Relaxed crystal structures

K4PtO4 (C2/m), relaxed in r2SCAN:
{"group": "C2/m", "cell": {"a": 9.025, "b": 6.316, "c": 6.11, "beta": 104.77}, "sites": [["K", "4i", 0.1901, 0, 0.5865], ["K", "4i", 0.3763, 0, 0.1387], ["Pt", "2a", 0, 0, 0], ["O", "8j", 0.1093, 0.2163, 0.2033]]}

K3Cu2O4 (Cmcm), relaxed in r2SCAN:
{"group": "Cmcm", "cell": {"a": 6.084, "b": 8.987, "c": 10.822}, "sites": [["K", "4c", 0, 0.696, 0.25], ["K", "8f", 0, 0.3474, 0.068], ["Cu", "4a", 0, 0, 0], ["Cu", "4c", 0, 0.0639, 0.25], ["O", "16h", 0.2047, 0.0641, 0.1128]]}

K3Ag2O4 (Cmcm), relaxed in r2SCAN:
{"group": "Cmcm", "cell": {"a": 6.24, "b": 9.09, "c": 11.848}, "sites": [["K", "4c", 0, 0.6877, 0.25], ["K", "8f", 0, 0.3501, 0.0638], ["Ag", "4a", 0, 0, 0], ["Ag", "4c", 0, 0.0735, 0.25], ["O", "16h", 0.2184, 0.078, 0.1088]]}

K3Au2O4 (Cmcm), relaxed in r2SCAN:
{"group": "Cmcm", "cell": {"a": 6.194, "b": 9.125, "c": 12.077}, "sites": [["K", "4c", 0, 0.6898, 0.25], ["K", "8f", 0, 0.3497, 0.0647], ["Au", "4a", 0, 0, 0], ["Au", "4c", 0, 0.0778, 0.25], ["O", "16h", 0.2172, 0.0783, 0.108]]}

K3Ag2O4 (C2/m), relaxed in r2SCAN:
{"group": "C2/m", "cell": {"a": 9.351, "b": 6.394, "c": 6.247, "beta": 108.23}, "sites": [["K", "2d", 0, 0.5, 0.5], ["K", "4i", 0.3209, 0, 0.8958], ["Ag", "2a", 0, 0, 0], ["Ag", "2c", 0, 0, 0.5], ["O", "8j", -0.0351, 0.2114, 0.2135]]}

K4Ag3O4 (I4/mmm), relaxed in r2SCAN:
{"group": "I4/mmm", "cell": {"a": 8.348, "c": 6.999}, "sites": [["K", "8f", 0.25, 0.25, 0.25], ["Ag", "2a", 0, 0, 0], ["Ag", "4c", 0, 0.5, 0], ["O", "8i", 0.2567, 0, 0]]}

K4Ag3O4 (C2/m), relaxed in r2SCAN:
{"group": "C2/m", "cell": {"a": 12.715, "b": 6.649, "c": 6.903, "beta": 129.64}, "sites": [["K", "4i", 0.6376, 0, 0.2408], ["K", "2c", 0, 0, 0.5], ["K", "2d", 0, 0.5, 0.5], ["Ag", "2a", 0, 0, 0], ["Ag", "4e", 0.25, 0.25, 0], ["O", "8j", -0.0515, 0.244, 0.1449]]}

K3PtO2 (C2/m), relaxed in r2SCAN:
{"group": "C2/m", "cell": {"a": 10.862, "b": 4.366, "c": 5.664, "beta": 104.75}, "sites": [["K", "2d", 0, 0.5, 0.5], ["K", "4i", 0.2625, 0, 0.7628], ["Pt", "2a", 0, 0, 0], ["O", "4i", 0.12, 0, 0.3189]]}

K3PdO2 (C2/m), relaxed in r2SCAN:
{"group": "C2/m", "cell": {"a": 6.594, "b": 7.028, "c": 5.881, "beta": 106}, "sites": [["K", "2b", 0, 0.5, 0], ["K", "4h", 0, 0.2355, 0.5], ["Pd", "2a", 0, 0, 0], ["O", "4i", 0.2287, 0, 0.2913]]}

K2RuO4 (C2/m), relaxed in r2SCAN:
{"group": "C2/m", "cell": {"a": 12.363, "b": 5.96, "c": 7.509, "beta": 115.58}, "sites": [["K", "4i", 0.5143, 0, 0.2384], ["K", "4i", 0.8436, 0, 0.2476], ["Ru", "4i", 0.1758, 0, 0.2254], ["O", "4i", 0.3331, 0, 0.3741], ["O", "4i", 0.0889, 0, 0.3608], ["O", "8j", 0.1418, 0.2414, 0.0728]]}

K3Pt2O4 (Cmcm), relaxed in r2SCAN:
{"group": "Cmcm", "cell": {"a": 6.06, "b": 9.278, "c": 11.522}, "sites": [["K", "4c", 0, 0.7175, 0.25], ["K", "8f", 0, 0.3539, 0.0666], ["Pt", "4a", 0, 0, 0], ["Pt", "4c", 0, 0.0837, 0.25], ["O", "16h", 0.2095, 0.0877, 0.1139]]}

K3Ag2O4 (C2/m), relaxed in HSE06:
{"group": "C2/m", "cell": {"a": 9.525, "b": 6.42, "c": 6.208, "beta": 107.97}, "sites": [["K", "2d", 0, 0.5, 0.5], ["K", "4i", 0.3203, 0, 0.8988], ["Ag", "2a", 0, 0, 0], ["Ag", "2c", 0, 0, 0.5], ["O", "8j", -0.0349, 0.2092, 0.2132]]}
